Relaxed structures from a DFT study of Ge on La's site next to a vacancy of O in La2O3 (P-3m1)

They can include metastable forms and reference structures, such as a clean host or a free molecule. Learned potentials proposed many of the starting structures, and made any amorphous part.

A periodic cell (GeLa47O71, charge +3), relaxed in HSE06:
119
Lattice="0 13.5758 0 11.757 -6.7879 0 0 -6.7879 -12.2783" pbc="T T T"
O 9.889 -8.038 -11.476
O 0.022 -4.41 -11.477
O 5.761 -1.156 -11.492
O 1.791 -1.015 -11.534
O 0.094 2.176 -11.487
O 3.724 2.168 -11.463
O 5.868 -7.891 -11.356
O 7.893 -4.553 -11.42
O 3.899 -4.373 -11.42
O 1.951 5.648 -11.384
O 9.806 -1.166 -11.323
O 7.835 2.265 -11.346
La 9.818 -5.765 -10.79
La 7.76 -2.254 -10.814
La 9.82 1.16 -10.768
La 0.03 4.462 -10.769
La 3.907 4.501 -10.761
La 7.832 -9.028 -10.748
La 1.987 -5.644 -10.735
La 5.849 -5.608 -10.748
La 3.865 -2.184 -10.655
La 5.82 1.137 -10.749
La 11.713 -9.103 -10.475
La 1.918 1.155 -10.383
O 8.003 -6.838 -9.301
O 3.888 -6.686 -9.265
O 3.836 -0.064 -9.309
O 5.774 3.35 -9.262
O 9.895 -10.249 -9.189
O 11.718 -6.87 -9.223
O 1.965 -3.273 -9.225
O 5.924 -3.277 -9.242
O 7.813 -0.057 -9.228
O 1.858 3.38 -9.213
O 9.879 -3.416 -9.147
O 0.006 6.849 -9.148
La 9.834 -1.139 -7.948
La 3.954 -4.518 -7.7
La 7.93 -4.475 -7.681
La 5.971 -1.155 -7.666
La 7.818 2.231 -7.699
La 5.863 5.667 -7.726
La 9.785 -7.931 -7.641
La 11.706 -4.473 -7.609
La 1.965 -1.206 -7.574
La 3.938 2.304 -7.649
La 1.91 5.687 -7.612
La 11.731 2.155 -7.541
O 5.953 -5.631 -7.142
O 1.954 1.106 -7.125
O 5.87 1.109 -7.073
O 7.82 4.501 -7.094
O 11.741 -9.152 -6.953
O 9.796 -5.69 -7
O 3.975 -2.242 -7.03
O 3.876 4.577 -7.045
O 1.997 7.932 -6.977
O 8.027 -2.169 -6.916
O 11.671 -2.187 -6.895
O 9.745 1.014 -6.918
O 3.972 -4.487 -5.305
O 7.932 -4.447 -5.257
O 3.94 2.293 -5.302
O 7.757 2.308 -5.258
O 5.891 5.646 -5.338
O 9.789 -7.965 -5.203
O 11.743 -4.567 -5.249
O 1.965 -1.237 -5.19
O 5.948 -1.147 -5.248
O 1.961 5.678 -5.097
O 0.024 8.903 -5.014
La 5.951 -5.631 -4.639
La 4.004 -2.266 -4.579
La 1.992 1.092 -4.613
La 5.838 1.11 -4.581
La 3.952 4.537 -4.555
La 7.793 4.56 -4.607
La 11.746 -9.103 -4.539
La 9.802 -5.684 -4.547
La 7.875 -2.253 -4.515
La 9.658 1.23 -4.526
La 2.164 7.935 -4.498
La 0.149 4.372 -4.419
O 10.055 -1.007 -4.133
O 1.966 2.985 -3.214
O 4.299 7.014 -3.224
O 5.924 -3.369 -3.118
O 3.936 0.02 -3.076
O 7.796 6.793 -3.061
O 0.003 -0.004 -3
O 7.612 0.125 -3.011
O 9.812 3.351 -3.039
O 5.738 3.499 -3.014
O 2.011 10.091 -2.955
O 9.836 -3.617 -2.902
O 1.793 7.339 -1.658
La 9.746 -1.222 -1.633
La 1.985 -1.142 -1.552
La 0.037 2.192 -1.596
La 3.832 2.326 -1.587
La 5.813 5.734 -1.629
La 3.925 9.001 -1.588
La 0 9.103 -1.564
La 7.86 -4.546 -1.53
La 5.853 -1.072 -1.539
La 7.794 2.25 -1.546
O 0.398 4.837 -1.545
La 9.777 5.644 -1.529
O 3.416 4.823 -1.162
O 9.855 1.043 -1.062
Ge 1.868 5.683 -1.044
O 3.936 -2.302 -0.89
O 7.824 -2.249 -0.915
O 7.79 4.548 -0.927
O 0.001 11.278 -0.9
O 9.811 -5.71 -0.842
O 1.993 1.091 -0.843
O 5.803 1.196 -0.847
O 5.871 7.962 -0.837

A periodic cell (GeLa47O71, charge +1), relaxed in HSE06:
119
Lattice="0 13.5758 0 11.757 -6.7879 0 0 -6.7879 -12.2783" pbc="T T T"
O 5.925 -7.952 -11.432
O 9.815 -7.902 -11.371
Ge 1.882 -5.603 -11.376
O 3.593 -4.812 -11.373
O 7.806 -4.549 -11.378
O 5.842 -1.165 -11.37
O 9.757 -1.172 -11.445
O 1.984 -1.061 -11.448
O 7.835 2.24 -11.366
O 0.004 2.326 -11.364
O 3.925 2.304 -11.382
O 2.047 6.095 -11.377
La 7.817 -2.286 -10.756
La 7.859 -9.063 -10.745
La 5.805 -5.71 -10.716
La 9.799 -5.63 -10.735
La 3.836 -2.331 -10.715
La 5.859 1.118 -10.732
La 1.967 1.174 -10.75
La 0.024 4.647 -10.716
La 3.922 4.614 -10.728
La 0.066 -2.173 -10.649
La 9.759 1.045 -10.641
O 10.069 -10.33 -9.405
O 5.736 -3.498 -9.283
O 0.011 -0.063 -9.291
O 7.9 0.027 -9.271
O 1.978 3.587 -9.308
O 7.827 -6.802 -9.194
O 9.803 -3.385 -9.201
O 1.956 -2.997 -9.177
O 11.412 -0.154 -9.165
O 3.932 -0.008 -9.2
O 5.883 3.38 -9.187
O 4.224 -6.96 -9.089
La 2.016 5.682 -7.755
La 9.816 -7.902 -7.692
La 3.939 -4.556 -7.73
La 7.823 -4.542 -7.706
La 11.735 -4.464 -7.71
La 1.976 -1.126 -7.691
La 5.831 -1.143 -7.689
La 9.787 -1.138 -7.687
La 7.821 2.225 -7.665
La 3.958 2.29 -7.711
La 5.911 5.652 -7.68
La 0.009 9.034 -7.737
O 9.812 -5.654 -7.072
O 7.767 -2.286 -7.067
O 1.946 1.217 -7.095
O 7.927 4.463 -7.062
O 1.969 7.935 -7.1
O 11.732 -9.069 -7.024
O 5.89 -5.636 -6.981
O 3.94 -2.295 -7.002
O 5.889 1.113 -7.034
O 9.789 1.165 -6.998
O 0.042 4.536 -7.037
O 3.924 4.513 -7.002
O 9.79 -7.913 -5.28
O 7.844 -4.521 -5.259
O 3.936 2.257 -5.265
O 1.989 5.698 -5.299
O 3.92 -4.55 -5.232
O 11.742 -4.502 -5.234
O 1.964 -1.109 -5.238
O 5.867 -1.131 -5.237
O 9.778 -1.133 -5.232
O 7.832 2.252 -5.214
O 5.936 5.653 -5.189
O 0.015 9.021 -5.235
La 1.969 1.155 -4.678
La 0.036 4.585 -4.652
La 11.752 -9.065 -4.615
La 9.778 -5.674 -4.636
La 5.89 -5.645 -4.577
La 3.916 -2.285 -4.601
La 7.821 -2.267 -4.595
La 5.875 1.121 -4.58
La 9.805 1.128 -4.584
La 3.926 4.539 -4.604
La 7.878 4.504 -4.582
La 1.972 7.919 -4.6
O 11.714 -6.77 -3.099
O 5.885 -3.387 -3.057
O 3.895 0.039 -3.058
O 1.95 3.435 -3.129
O 9.839 3.442 -3.07
O 1.958 10.233 -3.069
O 9.806 -3.415 -3.037
O 7.811 -0.014 -3.026
O 5.839 3.346 -3.037
O 0.021 6.687 -3.036
O 3.898 6.737 -3.029
O 7.969 6.85 -3.007
La 11.705 -4.487 -1.872
La 1.979 -1.111 -1.65
La 5.906 -1.145 -1.558
La 3.928 2.243 -1.634
La 7.883 -4.554 -1.508
La 9.836 -1.149 -1.516
La 7.817 2.24 -1.532
La 5.842 5.629 -1.523
La 1.956 5.654 -1.55
La 9.81 5.689 -1.548
La 0.007 9.106 -1.522
La 3.93 9.069 -1.534
O 1.86 1.198 -1.004
O 7.872 -2.281 -0.883
O 3.881 -2.228 -0.889
O 5.834 1.139 -0.868
O 9.816 1.14 -0.897
O 3.906 4.441 -0.856
O 7.822 4.515 -0.915
O 5.882 7.903 -0.893
O 1.953 7.955 -0.906
O 0.076 11.378 -0.859
O 9.963 -5.571 -0.762
O 0.015 4.365 -0.78

A periodic cell (GeLa47O71, charge -1), relaxed in HSE06:
119
Lattice="0 13.5758 0 11.757 -6.7879 0 0 -6.7879 -12.2783" pbc="T T T"
O 9.775 -7.866 -11.461
O 8.01 -4.602 -11.53
O 11.751 -11.389 -11.37
O 5.927 -7.894 -11.388
O 3.948 -4.539 -11.378
O 1.966 -1.162 -11.417
O 5.849 -1.107 -11.382
O 9.757 -1.138 -11.351
O 3.816 2.239 -11.441
O 7.813 2.244 -11.378
O 2.008 5.657 -11.341
La 5.952 -5.64 -10.755
La 7.852 -9.055 -10.736
La 11.742 -9.093 -10.715
La 1.984 -5.664 -10.725
La 3.922 -2.272 -10.723
La 7.821 -2.298 -10.719
La 1.934 1.07 -10.74
La 5.811 1.143 -10.745
La 9.776 1.111 -10.732
La 3.954 4.523 -10.702
La 0.007 4.587 -10.747
La 9.81 -5.707 -10.578
O 0.004 2.281 -10.404
O 9.795 -10.147 -9.255
O 7.883 -6.729 -9.262
O 5.969 -3.435 -9.286
O 3.87 0.033 -9.286
O 5.838 3.395 -9.25
O 11.737 -7.11 -9.16
O 3.985 -6.78 -9.175
O 1.953 -3.401 -9.23
O 7.793 -0.011 -9.164
O 11.751 -0.037 -9.213
O 9.511 -3.282 -9.094
O 2.217 3.547 -9.067
La 0.016 2.288 -7.775
La 3.932 -4.546 -7.684
La 7.869 -4.484 -7.668
La 1.926 -1.168 -7.683
La 5.904 -1.087 -7.675
La 9.766 -1.136 -7.687
La 3.876 2.322 -7.7
La 7.815 2.26 -7.704
La 1.981 5.648 -7.687
La 5.872 5.696 -7.667
La 0.012 9.013 -7.684
La 9.863 -7.968 -7.65
O 9.849 -5.665 -7.081
O 3.96 -2.258 -7.087
O 11.749 -2.286 -7.065
O 1.923 1.131 -7.085
O 9.775 1.152 -7.055
O 7.829 4.537 -7.066
O 5.903 -5.638 -7.012
O 5.84 1.156 -7.047
O 3.958 4.573 -6.955
O 1.978 7.929 -7.04
O 0.017 -2.34 -6.948
O 7.8 -2.234 -6.947
O 3.923 -4.543 -5.271
O 1.938 -1.125 -5.27
O 7.81 2.245 -5.296
O 0.002 9.011 -5.287
O 9.854 -7.926 -5.23
O 7.891 -4.514 -5.222
O 5.947 -1.054 -5.209
O 9.808 -1.098 -5.229
O 0.004 2.256 -5.234
O 3.878 2.296 -5.242
O 1.943 5.682 -5.23
O 5.847 5.7 -5.213
La 9.834 -5.686 -4.596
La 5.896 -5.622 -4.574
La 7.854 -2.261 -4.571
La 11.754 -2.282 -4.602
La 3.946 -2.245 -4.602
La 1.941 1.107 -4.601
La 5.826 1.185 -4.609
La 9.774 1.189 -4.575
La 7.84 4.543 -4.604
La 3.897 4.567 -4.573
La 0.038 -2.341 -4.491
La 1.96 7.957 -4.535
O 9.438 3.504 -3.158
O 2.329 10.408 -3.158
O 5.905 -3.377 -3.106
O 0.02 -0.02 -3.076
O 3.966 0.059 -3.093
O 7.787 6.829 -3.075
O 9.833 -3.362 -3.039
O 1.949 3.405 -3.035
O 5.927 3.363 -3.046
O 0.008 6.545 -2.967
O 3.842 6.814 -3.031
O 8.049 0.101 -2.918
Ge 11.742 1.502 -1.841
La 7.813 -4.566 -1.55
La 9.835 -1.244 -1.571
La 3.923 2.232 -1.551
La 7.828 2.331 -1.64
La 3.809 9.085 -1.572
La 1.953 -1.204 -1.524
La 5.894 -1.127 -1.537
La 0.004 2.188 -1.537
La 1.937 5.569 -1.539
La 9.818 5.572 -1.525
La 5.865 5.683 -1.541
O 1.708 7.934 -0.952
O 9.776 -5.695 -0.897
O 7.831 -2.301 -0.899
O 1.98 1.105 -0.881
O 5.901 1.144 -0.906
O 3.936 4.502 -0.894
O 7.788 4.545 -0.86
O 5.817 7.949 -0.905
O 11.755 -2.365 -0.842
O 3.98 -2.253 -0.849
O 0.006 11.422 -0.788

A periodic cell (GeLa47O71, charge +3), relaxed in DD-r2SCAN (22.5% exact exchange):
119
Lattice="0 13.59 0 11.7693 -6.795 0 0 -6.795 -12.2225" pbc="T T T"
O 1.794 -1.009 -11.476
O 9.887 -8.034 -11.417
O 7.892 -4.555 -11.368
O 0.011 -4.406 -11.421
O 3.897 -4.381 -11.353
O 5.757 -1.166 -11.428
O 0.096 2.182 -11.433
O 3.725 2.169 -11.395
O 5.867 -7.902 -11.289
O 9.809 -1.16 -11.267
O 7.833 2.27 -11.288
O 1.943 5.658 -11.329
La 7.768 -2.257 -10.754
La 7.833 -9.04 -10.683
La 9.824 -5.753 -10.735
La 1.973 -5.648 -10.674
La 5.856 -5.618 -10.683
La 5.826 1.132 -10.682
La 9.821 1.165 -10.712
La 0.021 4.475 -10.715
La 3.898 4.511 -10.696
La 3.862 -2.19 -10.6
La 11.716 -9.102 -10.438
La 1.916 1.16 -10.328
O 11.721 -6.866 -9.175
O 7.985 -6.821 -9.249
O 3.873 -6.717 -9.209
O 1.947 -3.288 -9.174
O 5.925 -3.292 -9.189
O 3.844 -0.068 -9.248
O 7.808 -0.049 -9.192
O 1.862 3.399 -9.166
O 5.789 3.353 -9.203
O 9.886 -10.246 -9.148
O 9.874 -3.429 -9.129
O 0.001 6.864 -9.12
La 9.837 -1.132 -7.905
La 3.946 -4.524 -7.666
La 7.921 -4.484 -7.654
La 7.815 2.24 -7.669
La 5.859 5.67 -7.691
La 9.788 -7.935 -7.607
La 11.708 -4.481 -7.581
La 5.962 -1.156 -7.629
La 3.937 2.306 -7.614
La 1.912 5.691 -7.587
La 1.958 -1.205 -7.542
La 11.741 2.166 -7.51
O 5.945 -5.639 -7.108
O 1.946 1.11 -7.101
O 7.823 4.509 -7.061
O 9.795 -5.691 -6.968
O 3.967 -2.248 -6.997
O 5.868 1.108 -7.035
O 3.873 4.577 -7.007
O 11.743 -9.157 -6.919
O 8.028 -2.167 -6.888
O 11.672 -2.192 -6.875
O 9.75 1.021 -6.893
O 1.988 7.942 -6.945
O 3.966 -4.494 -5.272
O 3.936 2.292 -5.268
O 5.887 5.648 -5.302
O 9.791 -7.967 -5.172
O 11.746 -4.571 -5.222
O 7.926 -4.448 -5.225
O 1.961 -1.235 -5.16
O 5.943 -1.153 -5.208
O 7.754 2.31 -5.227
O 1.953 5.683 -5.078
O 0.016 8.915 -4.971
La 5.948 -5.64 -4.612
La 1.982 1.093 -4.586
La 5.834 1.112 -4.551
La 7.795 4.565 -4.574
La 11.749 -9.104 -4.505
La 9.802 -5.686 -4.52
La 3.993 -2.274 -4.544
La 7.886 -2.249 -4.489
La 9.658 1.236 -4.497
La 3.939 4.544 -4.517
La 2.157 7.936 -4.466
La 0.14 4.38 -4.399
O 10.06 -1.004 -4.14
O 1.965 3.005 -3.198
O 4.284 7.006 -3.207
O 5.906 -3.391 -3.073
O 0.001 -0.001 -2.995
O 3.925 0.023 -3.049
O 7.632 0.107 -2.993
O 9.801 3.373 -3.025
O 5.748 3.486 -2.989
O 7.796 6.803 -3.042
O 9.837 -3.595 -2.895
O 2.011 10.11 -2.94
La 9.742 -1.218 -1.626
La 0.031 2.208 -1.589
La 3.832 2.323 -1.575
La 5.807 5.735 -1.617
O 1.789 7.335 -1.65
La 3.927 9.012 -1.577
La -0.001 9.115 -1.567
La 7.851 -4.55 -1.525
La 1.981 -1.138 -1.549
La 5.85 -1.08 -1.527
La 7.791 2.258 -1.545
O 0.397 4.846 -1.514
La 9.776 5.655 -1.529
O 3.403 4.83 -1.154
O 9.863 1.054 -1.068
Ge 1.866 5.69 -1.033
O 3.93 -2.304 -0.879
O 7.824 -2.252 -0.906
O 11.76 4.497 -0.904
O 7.79 4.557 -0.921
O 9.816 -5.708 -0.846
O 1.982 1.099 -0.838
O 5.804 1.191 -0.842
O 5.87 7.961 -0.825

A periodic cell (GeLa47O71, charge +1), relaxed in DD-r2SCAN (22.5% exact exchange):
119
Lattice="0 13.59 0 11.7693 -6.795 0 0 -6.795 -12.2225" pbc="T T T"
O 5.928 -7.956 -11.378
O 9.773 -1.167 -11.385
O 1.982 -1.074 -11.388
O 9.831 -7.915 -11.31
O 2.049 -7.471 -11.317
Ge 1.88 -5.608 -11.332
O 3.579 -4.825 -11.316
O 7.814 -4.554 -11.319
O 5.849 -1.164 -11.313
O 7.848 2.238 -11.307
O 0.004 2.324 -11.305
O 3.93 2.307 -11.324
La 7.865 -9.073 -10.683
La 5.809 -5.714 -10.664
La 9.809 -5.638 -10.678
La 3.844 -2.333 -10.661
La 7.827 -2.288 -10.695
La 5.866 1.12 -10.677
La 1.97 1.17 -10.687
La 0.024 4.645 -10.661
La 3.927 4.62 -10.675
La 0.067 -2.187 -10.6
La 9.777 1.048 -10.592
O 10.051 -10.327 -9.345
O 1.978 3.573 -9.264
O 7.828 -6.809 -9.159
O 5.752 -3.492 -9.244
O 9.819 -3.38 -9.167
O 0.019 -0.061 -9.24
O 3.927 -0.015 -9.166
O 7.909 0.019 -9.224
O 5.886 3.398 -9.156
O 1.96 -3.025 -9.116
O 11.446 -0.149 -9.105
O 4.213 -6.957 -9.043
La 9.828 -7.918 -7.666
La 3.931 -4.561 -7.704
La 7.827 -4.548 -7.678
La 11.751 -4.474 -7.683
La 1.979 -1.129 -7.655
La 5.843 -1.145 -7.663
La 9.797 -1.14 -7.651
La 3.959 2.297 -7.683
La 2.01 5.698 -7.73
La 0.017 9.039 -7.703
La 7.839 2.231 -7.64
La 5.914 5.66 -7.646
O 1.951 1.216 -7.061
O 1.971 7.943 -7.054
O 11.745 -9.078 -6.992
O 9.822 -5.662 -7.05
O 5.894 -5.639 -6.955
O 3.949 -2.296 -6.973
O 7.779 -2.292 -7.037
O 5.896 1.117 -7.015
O 9.8 1.165 -6.968
O 0.042 4.534 -7.006
O 3.923 4.519 -6.976
O 7.93 4.47 -7.032
O 9.799 -7.924 -5.251
O 1.987 5.703 -5.267
O 3.923 -4.553 -5.202
O 7.852 -4.529 -5.233
O 11.755 -4.512 -5.196
O 1.969 -1.114 -5.204
O 5.879 -1.13 -5.21
O 9.791 -1.135 -5.202
O 3.942 2.26 -5.236
O 7.842 2.255 -5.188
O 5.937 5.66 -5.164
O 0.015 9.031 -5.204
La 11.763 -9.075 -4.587
La 9.785 -5.682 -4.615
La 3.927 -2.287 -4.574
La 7.833 -2.273 -4.567
La 5.885 1.123 -4.559
La 9.816 1.13 -4.553
La 1.976 1.153 -4.648
La 3.928 4.545 -4.58
La 7.88 4.51 -4.553
La 0.036 4.588 -4.626
La 1.974 7.929 -4.566
La 5.893 -5.651 -4.55
O 11.73 -6.789 -3.081
O 1.961 3.436 -3.109
O 5.896 -3.391 -3.04
O 9.807 -3.415 -3.027
O 3.903 0.036 -3.046
O 7.827 -0.014 -3.01
O 5.855 3.359 -3.026
O 9.846 3.441 -3.047
O 0.019 6.704 -3.016
O 3.905 6.748 -3.014
O 7.963 6.847 -2.995
O 1.96 10.233 -3.049
La 11.72 -4.496 -1.87
La 1.979 -1.115 -1.648
La 5.911 -1.144 -1.556
La 3.931 2.248 -1.632
La 7.889 -4.555 -1.506
La 9.842 -1.151 -1.513
La 7.829 2.245 -1.529
La 5.855 5.636 -1.524
La 1.96 5.657 -1.545
La 9.823 5.69 -1.544
La 0.008 9.107 -1.519
La 3.932 9.076 -1.531
O 1.864 1.196 -1.002
O 7.878 -2.283 -0.878
O 3.883 -2.23 -0.888
O 5.838 1.145 -0.869
O 9.825 1.138 -0.891
O 3.913 4.444 -0.853
O 7.834 4.521 -0.909
O 5.89 7.914 -0.89
O 1.958 7.956 -0.9
O 0.078 11.385 -0.853
O 9.973 -5.578 -0.765
O 0.014 4.365 -0.781

A periodic cell (GeLa47O71, charge -1), relaxed in DD-r2SCAN (22.5% exact exchange):
119
Lattice="0 13.59 0 11.7693 -6.795 0 0 -6.795 -12.2225" pbc="T T T"
O 8.01 -4.611 -11.473
O 9.779 -7.881 -11.403
O 1.964 -1.162 -11.365
O 3.817 2.234 -11.389
O 11.76 -11.4 -11.314
O 5.925 -7.906 -11.336
O 3.947 -4.546 -11.323
O 5.85 -1.113 -11.327
O 9.762 -1.143 -11.299
O 7.818 2.245 -11.323
O 2.005 5.659 -11.288
La 7.852 -9.067 -10.68
La 11.752 -9.104 -10.665
La 1.982 -5.675 -10.671
La 5.95 -5.652 -10.702
La 3.92 -2.277 -10.667
La 7.826 -2.301 -10.668
La 1.926 1.075 -10.689
La 5.817 1.139 -10.692
La 9.781 1.108 -10.678
La 3.951 4.522 -10.653
La 0.001 4.583 -10.698
La 9.82 -5.714 -10.526
O 11.765 -4.515 -10.385
O 9.803 -10.163 -9.209
O 7.875 -6.749 -9.212
O 1.951 -3.402 -9.191
O 5.964 -3.437 -9.234
O 3.876 0.026 -9.232
O 11.76 -0.037 -9.171
O 5.843 3.396 -9.207
O 11.749 -7.095 -9.123
O 3.981 -6.792 -9.141
O 9.537 -3.299 -9.06
O 7.8 -0.017 -9.134
O 2.194 3.527 -9.039
La 3.931 -4.553 -7.656
La 5.903 -1.096 -7.651
La 9.776 -1.141 -7.658
La 0.012 2.287 -7.748
La 3.878 2.311 -7.668
La 7.82 2.259 -7.676
La 1.977 5.653 -7.657
La 0.006 9.023 -7.663
La 9.867 -7.98 -7.617
La 7.87 -4.495 -7.634
La 1.922 -1.171 -7.65
La 5.874 5.696 -7.643
O 9.851 -5.674 -7.052
O 3.957 -2.264 -7.058
O 1.922 1.128 -7.05
O 5.903 -5.648 -6.984
O 11.759 -2.289 -7.036
O 9.78 1.147 -7.03
O 5.846 1.15 -7.019
O 7.832 4.537 -7.039
O 1.975 7.933 -7.016
O 0.011 -2.344 -6.923
O 7.808 -2.24 -6.923
O 3.953 4.568 -6.934
O 7.816 2.243 -5.268
O 11.767 2.222 -5.273
O 9.86 -7.938 -5.202
O 3.922 -4.553 -5.245
O 7.889 -4.522 -5.19
O 1.931 -1.132 -5.238
O 5.948 -1.063 -5.184
O 9.816 -1.103 -5.2
O -0.001 2.255 -5.211
O 3.883 2.289 -5.211
O 1.942 5.686 -5.2
O 5.845 5.703 -5.19
La 9.839 -5.695 -4.569
La 11.764 -2.289 -4.579
La 3.944 -2.25 -4.581
La 1.938 1.103 -4.575
La 5.838 1.178 -4.582
La 7.841 4.548 -4.582
La 5.892 -5.633 -4.548
La 0.03 -2.358 -4.454
La 7.86 -2.262 -4.544
La 9.788 1.189 -4.55
La 3.898 4.564 -4.549
La 1.951 7.969 -4.506
O 9.452 3.508 -3.151
O 2.312 10.399 -3.156
O 5.893 -3.386 -3.084
O 0.012 -0.015 -3.06
O 3.96 0.041 -3.074
O 7.799 6.821 -3.061
O 9.839 -3.374 -3.026
O 1.946 3.402 -3.025
O 5.927 3.37 -3.034
O 0.002 6.562 -2.958
O 3.85 6.815 -3.012
O 8.033 0.089 -2.917
Ge 11.745 1.49 -1.831
La 7.818 -4.573 -1.55
La 9.839 -1.249 -1.566
La 3.922 2.232 -1.551
La 7.834 2.33 -1.634
La 3.814 9.09 -1.573
La 11.768 -4.608 -1.537
La 1.952 -1.206 -1.526
La 5.893 -1.132 -1.542
La 1.939 5.574 -1.54
La 9.821 5.578 -1.529
La 5.867 5.683 -1.544
O 1.693 7.944 -0.971
O 9.781 -5.701 -0.896
O 3.976 -2.261 -0.851
O 7.835 -2.306 -0.903
O 1.978 1.103 -0.881
O 5.903 1.144 -0.91
O 3.934 4.502 -0.894
O 7.791 4.542 -0.86
O 5.824 7.952 -0.906
O 11.763 -2.367 -0.846
O 0.001 11.433 -0.799

A periodic cell (GeLa47O71, charge +3), relaxed in r2SCAN:
119
Lattice="0 13.632 0 11.8057 -6.816 0 0 -6.816 -12.2535" pbc="T T T"
O 5.776 -1.168 -11.456
O 1.801 -1.011 -11.504
O 0.096 2.188 -11.463
O 9.916 -8.061 -11.449
O 7.917 -4.569 -11.395
O 0.011 -4.423 -11.449
O 3.911 -4.395 -11.379
O 3.736 2.177 -11.424
O 1.948 5.676 -11.358
O 5.884 -7.926 -11.315
O 9.84 -1.165 -11.297
O 7.857 2.276 -11.314
La 9.854 -5.774 -10.76
La 7.792 -2.263 -10.778
La 7.857 -9.068 -10.707
La 1.98 -5.665 -10.699
La 5.875 -5.635 -10.707
La 5.841 1.136 -10.707
La 9.851 1.168 -10.735
La 0.021 4.488 -10.739
La 3.909 4.525 -10.72
La 3.873 -2.196 -10.625
La 11.754 -9.13 -10.468
La 1.922 1.163 -10.355
O 8.015 -6.844 -9.276
O 3.855 -0.068 -9.276
O 9.917 -10.278 -9.172
O 11.756 -6.89 -9.202
O 3.883 -6.738 -9.232
O 1.952 -3.297 -9.2
O 5.948 -3.302 -9.21
O 7.833 -0.051 -9.211
O 1.867 3.413 -9.191
O 5.804 3.364 -9.226
O 9.906 -3.438 -9.146
O 0.002 6.884 -9.138
La 9.869 -1.136 -7.921
La 3.959 -4.538 -7.687
La 7.946 -4.496 -7.676
La 5.982 -1.161 -7.651
La 7.839 2.246 -7.691
La 5.876 5.686 -7.711
La 9.818 -7.961 -7.629
La 11.744 -4.493 -7.602
La 1.963 -1.209 -7.563
La 3.948 2.314 -7.635
La 1.918 5.71 -7.608
La 11.777 2.174 -7.532
O 5.964 -5.657 -7.129
O 1.952 1.113 -7.118
O 5.886 1.11 -7.055
O 7.847 4.522 -7.08
O 9.826 -5.71 -6.986
O 3.979 -2.254 -7.016
O 3.884 4.592 -7.024
O 1.995 7.968 -6.963
O 11.78 -9.185 -6.935
O 8.054 -2.175 -6.903
O 11.711 -2.199 -6.89
O 9.78 1.026 -6.91
O 3.978 -4.507 -5.286
O 3.95 2.299 -5.282
O 5.905 5.664 -5.316
O 9.821 -7.991 -5.184
O 11.782 -4.585 -5.234
O 7.95 -4.462 -5.24
O 1.966 -1.239 -5.172
O 5.962 -1.157 -5.221
O 7.778 2.317 -5.241
O 1.96 5.703 -5.089
O 0.017 8.944 -4.986
La 5.967 -5.658 -4.622
La 4.006 -2.28 -4.554
La 1.989 1.097 -4.596
La 5.852 1.116 -4.56
La 7.819 4.578 -4.583
La 11.785 -9.133 -4.515
La 9.831 -5.704 -4.53
La 7.909 -2.257 -4.5
La 9.689 1.239 -4.509
La 3.95 4.557 -4.525
La 2.162 7.962 -4.476
La 0.141 4.395 -4.408
O 10.09 -1.009 -4.157
O 1.976 3.016 -3.21
O 4.3 7.027 -3.217
O 5.922 -3.403 -3.081
O 3.939 0.025 -3.057
O 7.819 6.825 -3.05
O 0 0.002 -2.999
O 7.653 0.108 -2.998
O 9.83 3.385 -3.032
O 5.768 3.494 -2.998
O 9.863 -3.609 -2.899
O 2.02 10.145 -2.947
O 1.792 7.364 -1.666
La 9.771 -1.222 -1.63
La 1.987 -1.142 -1.555
La 0.029 2.212 -1.593
La 3.846 2.33 -1.58
La 11.803 2.327 -1.572
La 5.826 5.753 -1.622
La 3.94 9.043 -1.582
La 7.875 -4.564 -1.529
La 5.868 -1.083 -1.531
La 7.815 2.265 -1.549
O 0.39 4.856 -1.523
La 9.806 5.672 -1.534
O 3.423 4.84 -1.162
O 9.893 1.056 -1.068
Ge 1.872 5.707 -1.044
O 3.942 -2.309 -0.88
O 7.845 -2.26 -0.906
O 11.797 4.512 -0.906
O 7.814 4.571 -0.923
O 9.845 -5.726 -0.846
O 1.989 1.104 -0.841
O 5.822 1.195 -0.841
O 5.886 7.986 -0.827
